Relaxed structures from a DFT study of the gas-phase ligand exchange Al(CH3CH(CH3)O)(CH3)2 + SiH3N(CH3)2 → Al(CH3CH(CH3)O)(N(CH3)2)(CH3) + SiH3CH3

They can include metastable forms and fragments. Learned potentials proposed many of the starting structures.

A free molecule (1 Al, 6 C, 16 H, 1 N and 1 O atoms, singlet), relaxed in ωB97X-D3(BJ):
25
pbc="F F F"
Al -0.16 -0.438 0.648
C 1.051 -0.901 2.1
H 0.969 -1.967 2.373
H 2.104 -0.708 1.838
H 0.826 -0.322 3.012
C 1.787 0.448 -2.756
H 2.801 0.693 -3.111
H 1.072 1.142 -3.226
H 1.539 -0.573 -3.083
C 1.695 0.557 -1.238
H 2.429 -0.147 -0.795
C 2.025 1.963 -0.743
H 3.039 2.268 -1.049
H 1.972 2.009 0.357
H 1.301 2.685 -1.154
O 0.388 0.196 -0.833
C -2.557 -1.192 1.964
H -3.278 -0.472 2.4
H -3.116 -2.122 1.743
H -1.813 -1.428 2.743
N -1.911 -0.658 0.783
C -2.847 -0.327 -0.274
H -3.422 -1.215 -0.604
H -3.582 0.435 0.055
H -2.312 0.074 -1.148

The reactants' complex (1 Al, 7 C, 22 H, 1 N, 1 O and 1 Si atoms, singlet), relaxed in ωB97X-D3(BJ):
33
pbc="F F F"
Al 0.916 0.02 0.386
C 1.042 0.608 2.254
H 0.13 1.125 2.599
H 1.199 -0.249 2.932
H 1.892 1.294 2.42
C 2.39 -1.004 -0.404
H 2.167 -1.391 -1.413
H 3.315 -0.404 -0.48
H 2.642 -1.876 0.226
C -1.018 -2.884 -0.47
H -0.935 -2.726 -1.555
H -0.015 -3.126 -0.08
H -1.676 -3.749 -0.29
C -1.563 -1.634 0.21
H -2.559 -1.404 -0.214
C -1.694 -1.79 1.721
H -2.049 -0.854 2.176
H -2.403 -2.594 1.971
H -0.718 -2.041 2.169
O -0.73 -0.527 -0.099
C 0.858 1.417 -2.128
H 1.948 1.571 -2.157
H 0.64 0.409 -2.508
H 0.372 2.16 -2.783
N 0.362 1.545 -0.742
C 0.687 2.879 -0.209
H 0.266 3.671 -0.849
H 0.275 2.987 0.803
H 1.781 3.003 -0.155
Si -1.471 1.223 -0.752
H -2.147 1.364 0.564
H -2.126 0.385 -1.794
H -1.776 2.589 -1.349
